Relaxed crystal structures

Fe2O3 (C2/m), relaxed in PBE+U:
{"group": "C2/m", "cell": {"a": 12.734, "b": 3.104, "c": 5.967, "beta": 104.06}, "sites": [["Fe", "4i", 0.0908, 0, 0.7932], ["Fe", "4i", 0.3429, 0, 0.6835], ["O", "4i", 0.1606, 0, 0.1056], ["O", "4i", 0.499, 0, 0.2585], ["O", "4i", 0.8261, 0, 0.4318]]}
